Relaxed point defects in Bi4Ti3O12 (Pc)

Each is one defect in a periodic cell, named by the atoms that it adds and removes. Nearby atoms may have rearranged, and its site needn't be the most stable one. Unless it was free, the lattice is the bulk crystal's, which may come from another functional.

One interstitial Bi atom (Bi33O96Ti24, charge +3), loosely relaxed in r2SCAN:
153
Lattice="-1.7951 0 10.7789 -0.8976 -10.8207 5.3895 15.8954 0 5.407" pbc="T T T"
O 3.316 -0.094 2.168
Bi 1.756 -4.021 3.065
O 1.342 -1.644 3.44
Ti 3.659 -1.362 3.604
O 5.391 -1.114 3.914
Bi 9.011 -1.457 4.145
O -0.56 -5.64 4.713
O -0.593 -0.218 4.683
O 2.872 -5.308 4.846
O 3.157 -2.495 5.166
O 7.491 -2.658 5.39
O 7.488 0.001 5.379
Ti -0.933 -9.493 5.629
Bi 1.275 -1.347 5.744
Bi 1.346 -6.772 5.781
Bi 5.864 -6.566 6.147
O 0.901 -9.121 6.169
O 0.887 -3.719 6.2
Ti 3.215 -9.495 6.289
Ti 3.226 -4.031 6.288
O 4.95 -4.227 6.438
O 12.09 -2.521 6.413
Bi 6.041 -1.292 6.438
O 11.507 -5.084 6.804
Bi 8.553 -3.954 6.8
O 15.304 -2.514 6.917
O -1.044 -10.548 7.388
O -1.074 -5.16 7.421
O 9.469 -7.008 7.512
O 2.494 -5.511 7.545
O 9.522 -1.676 7.455
O 2.415 -0.104 7.547
Ti 11.214 -6.754 7.694
Ti 11.245 -1.294 7.706
O 6.643 -8.274 7.778
Bi 13.302 -4.074 7.809
O 2.801 -8.315 7.884
O 6.809 -5.308 7.886
O 2.793 -2.9 7.899
O 7.034 -2.71 8.101
O 7.07 -0.034 8.08
O 13.509 -6.378 8.225
Ti 15.401 -1.335 8.327
O 13.443 -0.922 8.29
Bi 0.864 -9.438 8.451
Bi 0.867 -4.045 8.45
O 0.436 -7.087 8.844
O 0.429 -1.746 8.871
Ti 2.868 -6.761 8.999
Ti 2.792 -1.348 9.006
Bi 5.426 -9.749 9.073
O 11.578 -8.221 9.133
Bi 5.525 -4.008 9.138
O 11.63 -2.798 9.08
Bi 7.417 -6.9 9.172
O 4.58 -6.493 9.28
O 4.507 -1.074 9.311
O 11.083 -0.247 9.426
O 11.214 -5.616 9.459
Bi 8.152 -1.436 9.498
O 14.887 -8.263 9.643
O 14.902 -2.847 9.636
O -1.462 -5.657 10.127
O -1.442 -0.223 10.078
O 1.99 -10.724 10.238
O 2.042 -5.328 10.245
O 9.152 -3.756 10.186
O 9.159 -9.017 10.27
Ti 10.888 -9.579 10.403
Ti 10.921 -3.881 10.41
Bi 13.138 -6.751 10.454
Bi 12.929 -1.252 10.476
O 2.373 -7.934 10.565
O 2.345 -2.497 10.591
O 6.529 -5.324 10.729
O 6.406 -8.15 10.784
Bi 9.779 -6.722 10.81
O 6.614 -2.654 10.751
O 12.978 -9.858 10.951
Ti -1.828 -9.481 11.033
O 13.013 -4.421 10.978
Ti -1.836 -4.067 11.042
Ti 14.946 -4.022 11.04
Bi 0.437 -6.793 11.117
Bi 0.391 -1.39 11.137
O 0.028 -9.144 11.521
O 0.004 -3.702 11.533
Ti 2.35 -9.481 11.685
Ti 2.352 -4.054 11.689
O 11.265 -7.882 11.809
Bi 5.09 -6.634 11.844
O 11.215 -2.534 11.807
Bi 5.134 -1.25 11.793
O 4.043 -9.807 12.035
O 4.061 -4.31 12.017
O 10.649 -10.527 12.113
Bi 7.596 -9.377 12.18
O 10.645 -5.188 12.176
Bi 7.684 -3.91 12.196
O 14.372 -7.923 12.328
O 14.388 -2.527 12.326
O -1.849 -10.609 12.771
O -1.847 -5.169 12.793
O 8.639 -1.736 12.809
O 8.792 -7.098 12.871
O 1.516 -5.49 12.924
Ti 10.346 -1.37 13.107
Bi 12.504 -9.48 13.172
Bi 12.512 -4.041 13.195
O 1.891 -8.306 13.259
O 1.879 -2.898 13.271
O 6.115 -8.128 13.442
O 6.162 -5.444 13.435
Ti 10.486 -6.723 13.546
O 6.178 -2.743 13.473
O 6.131 -0.071 13.483
Ti -2.219 -6.734 13.722
Ti 14.495 -1.325 13.725
O 12.547 -0.931 13.682
Bi -0.05 -9.465 13.819
Ti 14.489 -6.744 13.756
O 12.503 -6.336 13.815
O -0.394 -7.091 14.274
Ti 1.852 -6.761 14.348
Bi 4.681 -9.581 14.451
Bi 4.706 -4.099 14.453
O 10.747 -2.878 14.511
O 10.78 -8.3 14.574
O 3.583 -6.421 14.623
O 10.154 -0.294 14.785
Bi 7.169 -6.845 14.897
O 13.938 -8.279 15.033
O 10.12 -5.686 14.984
O 13.897 -2.876 15.024
O 1.044 -10.722 15.601
O 8.139 -9.157 15.565
O 8.167 -3.679 15.593
Ti 9.859 -9.489 15.831
Ti 9.89 -3.988 15.877
Bi 12.033 -1.411 15.867
O 1.498 -7.909 15.987
O 5.636 -8.028 16.078
Bi 12.141 -6.787 16.088
O 5.716 -5.352 16.084
O 5.692 -10.764 16.159
O 12.105 -9.841 16.439
O 12.105 -4.484 16.438
O 10.235 -7.946 17.2
O 3.084 -9.945 17.389
O 9.729 -10.552 17.525
Bi 6.666 -9.324 17.535
O 13.602 -7.924 17.713
Bi 11.453 -9.473 18.591

One interstitial Bi atom (Bi33O96Ti24, charge +4, atomic moments summing to 0.9 μB), loosely relaxed in r2SCAN:
153
Lattice="-1.7951 0 10.7789 -0.8976 -10.8207 5.3895 15.8954 0 5.407" pbc="T T T"
O 3.327 -0.09 2.166
Bi 1.767 -4.022 3.061
O 1.346 -1.64 3.434
Ti 3.672 -1.359 3.599
O 5.405 -1.099 3.903
Bi 9.017 -1.443 4.146
O -0.572 -5.655 4.723
O -0.598 -0.227 4.688
O 2.874 -5.311 4.844
O 3.173 -2.501 5.16
O 7.501 -2.642 5.389
Ti -0.931 -9.504 5.632
Bi 1.29 -1.351 5.741
Bi 1.348 -6.778 5.784
Bi 5.877 -6.561 6.14
O 0.896 -9.132 6.166
O 0.882 -3.723 6.195
Ti 3.227 -9.491 6.294
Ti 3.237 -4.038 6.288
O 12.089 -2.526 6.416
Bi 6.058 -1.269 6.446
O 4.963 -4.247 6.46
O 11.486 -5.091 6.804
Bi 8.588 -3.921 6.793
O 15.304 -2.511 6.907
O -1.065 -10.539 7.397
O -1.099 -5.154 7.429
O 9.518 -1.688 7.45
O 2.495 -5.511 7.542
O 2.424 -0.102 7.544
O 9.441 -7.016 7.574
Ti 11.205 -6.761 7.697
Ti 11.247 -1.306 7.706
O 6.697 -8.241 7.839
Bi 13.299 -4.075 7.813
O 2.794 -8.31 7.879
O 6.828 -5.306 7.914
O 2.796 -2.9 7.894
O 7.035 -2.703 8.099
O 7.08 -0.034 8.086
O 13.49 -6.375 8.229
Ti 15.405 -1.339 8.328
O 13.437 -0.928 8.291
Bi 0.873 -4.043 8.448
Bi 0.87 -9.439 8.452
O 0.42 -7.087 8.841
O 0.423 -1.743 8.869
Ti 2.877 -6.757 8.999
Ti 2.804 -1.346 9.003
Bi 5.435 -9.75 9.08
O 11.571 -8.237 9.134
Bi 5.521 -3.969 9.138
O 11.62 -2.819 9.079
Bi 7.407 -6.845 9.215
O 4.589 -6.506 9.278
O 4.523 -1.084 9.303
O 11.069 -0.258 9.424
O 11.163 -5.639 9.457
Bi 8.16 -1.437 9.505
O 14.874 -8.275 9.64
O 14.901 -2.851 9.628
O -1.494 -5.676 10.134
O -1.454 -0.243 10.088
O 2 -10.725 10.238
O 2.046 -5.329 10.242
O 9.128 -3.721 10.178
O 9.174 -9.012 10.293
Ti 10.915 -9.604 10.401
Ti 10.895 -3.885 10.42
Bi 13.158 -6.756 10.464
Bi 12.923 -1.261 10.477
O 2.366 -7.934 10.559
O 2.354 -2.507 10.581
O 6.527 -5.333 10.706
O 6.601 -10.792 10.774
O 6.465 -8.105 10.777
Bi 9.774 -6.774 10.784
O 6.609 -2.656 10.755
O 12.965 -9.861 10.954
Ti -1.833 -9.488 11.03
O 13.003 -4.427 10.96
Ti -1.841 -4.079 11.046
Ti 14.943 -4.024 11.034
Bi 0.439 -6.797 11.12
Bi 0.408 -1.394 11.137
O 0.016 -9.139 11.523
O -0.001 -3.709 11.522
Ti 2.36 -9.481 11.686
Ti 2.362 -4.059 11.685
O 11.265 -7.871 11.807
O 11.205 -2.542 11.802
Bi 5.148 -1.235 11.803
Bi 5.081 -6.619 11.86
O 4.057 -9.788 12.032
O 4.074 -4.327 12.008
O 10.64 -10.537 12.115
O 10.601 -5.198 12.128
Bi 7.625 -9.381 12.201
Bi 7.704 -3.883 12.2
O 14.365 -7.919 12.323
O 14.372 -2.532 12.323
O -1.864 -10.602 12.775
O 8.784 -7.109 12.808
O -1.857 -5.166 12.8
O 8.642 -1.756 12.804
O 1.525 -5.491 12.923
Ti 10.355 -1.373 13.101
Bi 12.509 -9.498 13.183
Bi 12.533 -4.034 13.192
O 1.892 -8.302 13.256
O 1.888 -2.893 13.262
O 6.127 -8.129 13.435
O 6.16 -5.439 13.433
Ti 10.489 -6.725 13.536
O 6.186 -2.734 13.478
O 6.14 -0.055 13.486
Ti -2.227 -6.735 13.724
Ti 14.491 -1.321 13.725
O 12.538 -0.933 13.677
Bi -0.042 -9.465 13.82
Ti 14.484 -6.746 13.76
O 12.476 -6.333 13.798
O -0.403 -7.094 14.268
Ti 1.855 -6.761 14.349
Bi 4.697 -9.58 14.458
Bi 4.72 -4.085 14.463
O 10.747 -2.884 14.51
O 10.745 -8.3 14.556
O 3.587 -6.429 14.638
O 10.136 -0.305 14.778
Bi 7.157 -6.835 14.897
O 13.911 -8.285 15.023
O 10.083 -5.673 14.956
O 13.872 -2.895 15.011
O 1.07 -10.725 15.608
O 8.13 -9.16 15.564
O 8.167 -3.667 15.599
Ti 9.856 -9.496 15.826
Ti 9.894 -3.987 15.874
Bi 12.042 -1.432 15.869
O 1.495 -7.91 15.985
O 5.652 -8.024 16.094
Bi 12.136 -6.788 16.088
O 5.726 -5.343 16.092
O 5.701 -10.76 16.166
O 12.092 -9.846 16.43
O 12.09 -4.488 16.439
O 10.212 -7.949 17.201
O 3.108 -9.9 17.411
O 9.718 -10.558 17.521
Bi 6.695 -9.32 17.54
O 13.576 -7.918 17.704
Bi 11.452 -9.471 18.586

O in place of one Ti atom (Bi32O97Ti23, charge +2), loosely relaxed in r2SCAN:
152
Lattice="-1.7951 0 10.7789 -0.8976 -10.8207 5.3895 15.8954 0 5.407" pbc="T T T"
O 3.364 -0.055 2.171
Bi 1.706 -4.035 3.056
O 1.317 -1.697 3.429
Ti 3.719 -1.304 3.65
O 5.431 -1.045 3.944
Bi 9.04 -1.496 4.143
O -0.495 -0.149 4.622
O -0.499 -5.546 4.688
O 2.919 -5.257 4.799
O 3.253 -2.426 5.235
O 3.26 -7.85 5.353
O 7.514 -2.668 5.403
Bi 1.281 -1.262 5.731
Bi 1.248 -6.775 5.768
Ti 3.245 -9.544 6.22
Ti 3.308 -4.039 6.231
O 0.871 -3.499 6.189
O 0.962 -9.091 6.266
Bi 6.068 -6.65 6.403
O 12.058 -2.558 6.402
Bi 6.073 -1.216 6.448
O 5.006 -4.371 6.555
O 11.494 -5.139 6.715
Bi 8.61 -3.946 6.817
O 15.165 -2.534 6.949
O -0.998 -10.593 7.335
O 2.323 -5.391 7.326
O 9.497 -7.075 7.417
O 9.522 -1.698 7.44
O -0.705 -5.104 7.52
O 2.347 -0.175 7.572
Ti 11.219 -6.749 7.686
Ti 11.248 -1.344 7.695
Bi 13.296 -4.084 7.779
O 2.851 -2.954 7.985
O 2.978 -8.49 8.144
O 7.066 -8.181 8.086
O 7.041 -5.478 8.103
O 7.057 -2.753 8.112
O 7.111 -0.05 8.112
O 13.459 -6.405 8.281
Bi 1.01 -4.09 8.34
Ti 15.341 -1.341 8.326
O 13.411 -0.902 8.301
Bi 0.717 -9.495 8.475
O 3.266 -7.237 8.656
O 4.561 -7.027 8.697
O 0.396 -7.255 8.858
O 0.378 -2.114 8.919
O 11.561 -8.289 9.049
Bi 5.648 -9.589 9.135
Bi 5.651 -4.094 9.131
O 11.614 -2.862 9.106
Ti 2.836 -1.352 9.051
O 4.541 -1.037 9.299
O 11.095 -5.683 9.402
O 11.044 -0.267 9.401
Bi 8.114 -6.873 9.531
Bi 8.158 -1.454 9.538
O 14.954 -8.24 9.656
O 14.804 -2.813 9.658
O -1.455 -5.58 10.049
O -1.281 -0.18 10.007
O 9.035 -9.156 10.14
O 1.713 -4.976 10.14
O 9.057 -3.759 10.121
O 2.008 -10.674 10.252
Ti 10.765 -9.488 10.36
Ti 10.778 -4.08 10.387
Bi 12.844 -6.796 10.46
Bi 12.804 -1.338 10.481
O 2.408 -2.368 10.703
O 6.646 -10.785 10.796
O 6.574 -8.084 10.778
O 6.563 -5.412 10.762
O 6.594 -2.704 10.754
O 13.045 -9.818 10.92
O 2.45 -7.865 10.899
Ti 14.962 -9.485 11
Bi 0.558 -6.785 11.035
O 13.03 -4.545 11.046
Ti 14.901 -4.02 11.03
Bi 0.375 -1.395 11.214
O 0.018 -9.113 11.554
O -0.094 -3.598 11.624
O 11.136 -7.952 11.744
Ti 2.368 -9.459 11.779
Ti 2.34 -3.972 11.752
O 11.155 -2.554 11.783
Bi 5.179 -1.238 11.84
Bi 5.153 -6.683 11.937
O 4.028 -4.382 11.978
O 10.649 -10.559 12.076
O 4.077 -9.841 12.116
O 10.595 -5.135 12.092
Bi 7.697 -9.346 12.209
Bi 7.67 -3.964 12.205
O 14.443 -7.882 12.3
O 14.245 -2.596 12.345
O -1.78 -10.755 12.707
O 8.603 -7.087 12.8
O -1.928 -5.16 12.77
O 8.612 -1.717 12.788
O 1.565 -5.504 12.892
Ti 10.329 -6.752 13.05
Bi 12.392 -9.444 13.121
Ti 10.321 -1.335 13.075
Bi 12.344 -4.039 13.194
O 1.889 -2.879 13.325
O 1.902 -8.398 13.452
O 6.139 -8.138 13.469
O 6.159 -5.466 13.483
O 6.168 -2.77 13.484
O 6.2 -0.062 13.486
O 12.561 -6.359 13.64
Ti -2.281 -6.744 13.703
Ti 14.402 -1.389 13.724
O 12.533 -0.91 13.669
Bi -0.13 -9.408 13.805
Ti 14.499 -6.788 13.769
O -0.405 -7.062 14.239
O 10.712 -8.282 14.444
Ti 1.887 -6.75 14.406
Bi 4.725 -9.603 14.523
Bi 4.727 -4.157 14.548
O 10.687 -2.849 14.489
O 3.606 -6.451 14.693
O 10.175 -5.692 14.781
O 10.136 -0.264 14.762
Bi 7.242 -6.892 14.937
O 13.915 -8.267 15.009
O 13.768 -2.807 15.077
O 8.165 -9.125 15.49
O 8.165 -3.748 15.544
O 1.045 -10.697 15.554
Ti 9.885 -9.468 15.753
Bi 11.944 -6.78 15.825
Ti 9.896 -4.098 15.79
Bi 11.912 -1.398 15.876
O 5.757 -10.806 16.194
O 5.729 -8.082 16.173
O 5.751 -5.366 16.165
O 12.105 -9.852 16.382
Ti 14.037 -9.462 16.433
O 12.041 -4.49 16.378
Ti 13.995 -4.093 16.42
O 10.247 -7.946 17.144
O 3.158 -9.85 17.326
O 9.727 -10.543 17.478
Bi 6.799 -9.351 17.618
O 13.551 -7.996 17.752
Bi 11.445 -9.428 18.541

O in place of one Ti atom (Bi32O97Ti23, charge +4), loosely relaxed in r2SCAN:
152
Lattice="-1.7951 0 10.7789 -0.8976 -10.8207 5.3895 15.8954 0 5.407" pbc="T T T"
O 3.368 -0.095 2.153
Bi 1.641 -4.023 3.096
O 1.364 -1.71 3.426
Ti 3.714 -1.336 3.666
O 5.416 -1.041 3.952
Bi 9.006 -1.495 4.16
O -0.334 -0.011 4.559
O -0.513 -5.568 4.719
O 2.942 -5.247 4.741
O 3.264 -2.404 5.264
O 3.276 -7.84 5.354
O 7.492 -2.678 5.414
Bi 1.262 -1.274 5.734
Bi 1.228 -6.792 5.788
Ti 3.251 -9.55 6.211
O 0.977 -9.099 6.217
Ti 3.321 -4.057 6.206
O 0.897 -3.534 6.173
O 12.066 -2.562 6.37
Bi 6.065 -6.658 6.452
O 5.016 -4.378 6.538
Bi 6.062 -1.246 6.464
O 11.545 -5.155 6.681
Bi 8.571 -3.96 6.837
O 15.257 -2.561 6.941
O -0.925 -10.666 7.265
O 2.35 -5.391 7.31
O 9.478 -7.052 7.403
O 9.51 -1.705 7.412
O 2.325 -0.137 7.519
O -0.709 -5.11 7.576
Ti 11.189 -6.743 7.69
Bi 13.309 -4.096 7.746
Ti 11.223 -1.378 7.679
O 2.869 -2.945 7.974
O 3.001 -8.515 8.13
O 7.042 -8.169 8.094
O 7.018 -5.477 8.116
O 7.034 -2.753 8.117
O 7.099 -0.047 8.12
O 13.441 -6.38 8.297
Bi 1.03 -4.079 8.315
Ti 15.358 -1.346 8.32
O 13.469 -0.919 8.306
Ti -1.396 -6.809 8.381
Bi 0.723 -9.572 8.467
O 3.259 -7.242 8.608
O 4.545 -7.02 8.708
O 0.45 -7.29 8.902
O 0.446 -2.069 8.886
Ti 2.817 -1.339 9.023
O 11.561 -8.272 9.054
Bi 5.627 -4.091 9.141
O 11.604 -2.864 9.081
Bi 5.637 -9.59 9.176
O 4.516 -1.023 9.268
O 11.084 -5.68 9.391
O 11.073 -0.262 9.376
Bi 8.073 -6.867 9.572
Bi 8.125 -1.463 9.561
O 14.895 -8.224 9.678
O 14.875 -2.798 9.668
O -1.255 -0.14 9.932
O 9.031 -9.162 10.122
O 1.732 -4.979 10.132
O 9.029 -3.788 10.104
O 1.976 -10.645 10.257
O -1.131 -5.716 10.293
Ti 10.747 -9.466 10.367
Ti 10.744 -4.08 10.378
Bi 12.828 -6.766 10.456
Bi 12.752 -1.366 10.469
O 2.427 -2.365 10.712
O 6.635 -10.797 10.812
O 6.548 -8.097 10.789
O 6.52 -5.411 10.775
O 6.564 -2.704 10.758
O 13.054 -9.845 10.948
Bi 0.695 -6.733 10.94
Ti 14.959 -9.489 10.996
O 2.503 -7.8 10.963
O 13.034 -4.512 11.032
Ti 14.904 -4.014 11.032
Ti -1.839 -4.051 11.058
Bi 0.34 -1.348 11.178
O 0.001 -8.743 11.555
O -0.032 -3.562 11.677
Ti 2.385 -9.47 11.813
O 11.14 -7.959 11.764
Ti 2.297 -3.919 11.76
O 11.119 -2.544 11.75
Bi 5.159 -1.237 11.866
Bi 5.103 -6.682 11.961
O 3.957 -4.424 12.044
O 10.664 -10.577 12.067
O 4.085 -9.815 12.077
O 10.633 -5.143 12.084
Bi 7.657 -9.352 12.241
Bi 7.621 -3.984 12.22
O 14.505 -7.899 12.346
O 14.303 -2.596 12.333
O -1.643 -10.777 12.613
O 1.364 -5.674 12.73
O 8.577 -7.046 12.757
O -1.943 -5.156 12.82
O 8.58 -1.681 12.772
Ti 10.281 -6.748 13.048
Bi 12.339 -9.469 13.133
Ti 10.284 -1.344 13.053
Bi 12.345 -4.009 13.184
O 1.926 -2.983 13.404
O 1.919 -8.461 13.501
O 6.122 -8.133 13.488
O 6.138 -5.456 13.497
O 6.133 -2.762 13.485
O 6.182 -0.051 13.497
O 12.665 -6.253 13.732
Ti 14.459 -1.373 13.687
O 12.598 -0.944 13.655
Bi -0.14 -9.395 13.833
O -0.44 -7.104 14.293
O 10.699 -8.261 14.439
Ti 1.865 -6.811 14.431
Bi 4.667 -4.169 14.549
O 10.669 -2.838 14.462
Bi 4.72 -9.604 14.563
O 3.574 -6.431 14.582
O 10.189 -5.678 14.765
O 10.195 -0.248 14.754
O 13.868 -8.223 15.014
Bi 7.202 -6.875 14.965
O 13.922 -2.887 15.056
O 1.031 -10.693 15.534
O 8.144 -9.155 15.473
O 8.145 -3.768 15.531
Ti 9.853 -9.47 15.745
Ti 9.868 -4.076 15.771
Bi 11.884 -1.37 15.838
Bi 11.882 -6.781 15.853
O 5.748 -10.816 16.205
O 5.708 -8.096 16.184
O 5.726 -5.391 16.168
O 12.136 -4.495 16.347
O 12.135 -9.869 16.368
Ti 13.99 -9.418 16.42
O 10.228 -7.97 17.149
O 3.16 -9.854 17.284
O 9.741 -10.56 17.452
Bi 6.772 -9.36 17.651
O 13.466 -8.028 17.795
Bi 11.405 -9.416 18.553
Ti 13.594 -6.748 19.13

O in place of one Ti atom (Bi32O97Ti23, charge -2), loosely relaxed in r2SCAN:
152
Lattice="-1.7951 0 10.7789 -0.8976 -10.8207 5.3895 15.8954 0 5.407" pbc="T T T"
O 3.421 -0.074 2.181
Bi 1.728 -4.011 3.056
O 1.275 -1.691 3.482
Ti 3.732 -1.326 3.666
O 5.441 -1.125 3.991
Bi 9.055 -1.49 4.115
O -0.56 -5.574 4.633
O -0.652 -0.233 4.701
O 2.869 -5.281 4.795
O 3.203 -2.485 5.21
O 3.238 -7.856 5.328
O 7.522 -2.673 5.403
Bi 1.268 -1.353 5.747
Bi 1.276 -6.72 5.774
O 0.804 -3.565 6.039
Ti 3.331 -9.501 6.28
O 0.907 -9.07 6.29
Ti 3.234 -4.067 6.309
O 12.046 -2.54 6.393
Bi 6.093 -1.229 6.411
Bi 6.063 -6.671 6.459
O 4.948 -4.417 6.645
O 11.493 -5.134 6.71
Bi 8.623 -3.958 6.789
O 15.2 -2.508 6.939
O 2.255 -5.346 7.316
O -0.994 -5.207 7.317
O -1.042 -10.545 7.423
O 9.519 -7.095 7.463
O 9.512 -1.707 7.454
O 2.421 -0.112 7.594
Ti 11.263 -6.743 7.682
Ti 11.251 -1.324 7.684
Bi 13.32 -4.029 7.771
O 2.784 -2.893 7.929
O 3.108 -8.598 8.136
O 7.131 -8.2 8.09
O 7.101 -5.48 8.089
O 7.053 -2.783 8.108
O 7.121 -0.069 8.112
O 3.524 -7.165 8.336
O 13.415 -6.364 8.276
Ti 15.341 -1.3 8.332
O 13.369 -0.911 8.267
Bi 0.935 -9.36 8.532
Bi 0.912 -4.151 8.488
O 0.377 -7.152 8.792
O 0.407 -1.667 8.914
Ti 2.799 -1.351 9.032
Bi 5.653 -9.501 9.14
O 11.598 -8.275 9.084
O 4.741 -7.106 9.087
Bi 5.661 -4.157 9.089
O 11.598 -2.865 9.084
O 4.518 -1.059 9.337
O 11.05 -5.687 9.411
O 11.02 -0.27 9.396
Bi 8.204 -6.897 9.502
Bi 8.182 -1.505 9.518
O 14.694 -2.836 9.606
O 14.873 -8.253 9.666
O -1.444 -5.551 9.997
O 9.07 -9.108 10.144
O 9.063 -3.746 10.148
O -1.468 -0.189 10.109
O 2.042 -10.74 10.277
O 1.937 -5.136 10.286
Ti 10.806 -9.488 10.374
Ti 10.811 -4.072 10.38
Bi 12.858 -6.767 10.456
Bi 12.882 -1.353 10.461
O 2.361 -2.424 10.663
O 6.679 -10.793 10.809
O 6.615 -8.102 10.78
O 2.349 -8.006 10.762
O 6.577 -5.418 10.758
O 6.586 -2.707 10.763
O 6.678 0 10.782
O 12.968 -9.856 10.965
Bi 0.625 -6.759 11.021
O 12.929 -4.468 10.977
Ti 14.918 -4.041 11.021
Ti 14.944 -9.455 11.074
Bi 0.389 -1.344 11.161
O -0.051 -9.181 11.573
O -0.068 -3.614 11.577
Ti 2.37 -4.021 11.74
Ti 2.387 -9.509 11.769
O 11.152 -7.931 11.771
Bi 5.14 -6.713 11.797
O 11.16 -2.537 11.784
Bi 5.19 -1.232 11.83
O 10.585 -10.535 12.088
O 4.119 -9.805 12.079
O 10.584 -5.117 12.114
O 4.077 -4.363 12.064
Bi 7.728 -9.363 12.218
Bi 7.682 -3.974 12.193
O 14.304 -7.938 12.314
O 14.317 -2.528 12.332
O -1.938 -5.172 12.737
O -1.981 -10.591 12.787
O 8.613 -7.096 12.815
O 8.623 -1.741 12.807
O 1.561 -5.501 12.939
Bi 12.415 -9.43 13.148
Ti 10.347 -6.736 13.067
Ti 10.346 -1.335 13.073
Bi 12.394 -4.027 13.155
O 1.859 -2.889 13.327
O 1.89 -8.361 13.399
O 6.148 -8.171 13.458
O 6.15 -5.503 13.465
O 6.169 -2.786 13.484
O 6.236 -0.073 13.461
Ti 14.453 -6.729 13.712
O 12.492 -6.346 13.666
Ti 14.482 -1.347 13.748
O 12.495 -0.925 13.683
Bi -0.088 -9.434 13.815
O -0.452 -7.105 14.216
Ti 1.882 -6.748 14.414
Bi 4.731 -9.62 14.519
O 10.699 -8.269 14.472
Bi 4.712 -4.204 14.499
O 10.698 -2.864 14.477
O 3.595 -6.455 14.722
O 10.148 -5.686 14.801
O 10.123 -0.268 14.781
Bi 7.24 -6.909 14.905
O 13.875 -8.262 15.026
O 13.854 -2.81 15.042
O 8.171 -9.13 15.504
O 8.167 -3.741 15.536
O 1.092 -10.68 15.633
Ti 9.904 -9.493 15.766
Bi 11.931 -6.782 15.849
Ti 9.91 -4.076 15.777
Bi 11.972 -1.36 15.857
O 5.73 -8.101 16.175
O 5.74 -5.386 16.171
O 12.033 -9.854 16.37
Ti 14.016 -9.457 16.426
O 12.053 -4.456 16.353
Ti 14.016 -4.081 16.405
O 10.243 -7.939 17.16
O 3.262 -9.785 17.268
O 9.689 -10.539 17.49
Bi 6.836 -9.376 17.597
O 13.447 -7.962 17.726
Bi 11.526 -9.468 18.551
Ti 13.599 -6.737 19.104
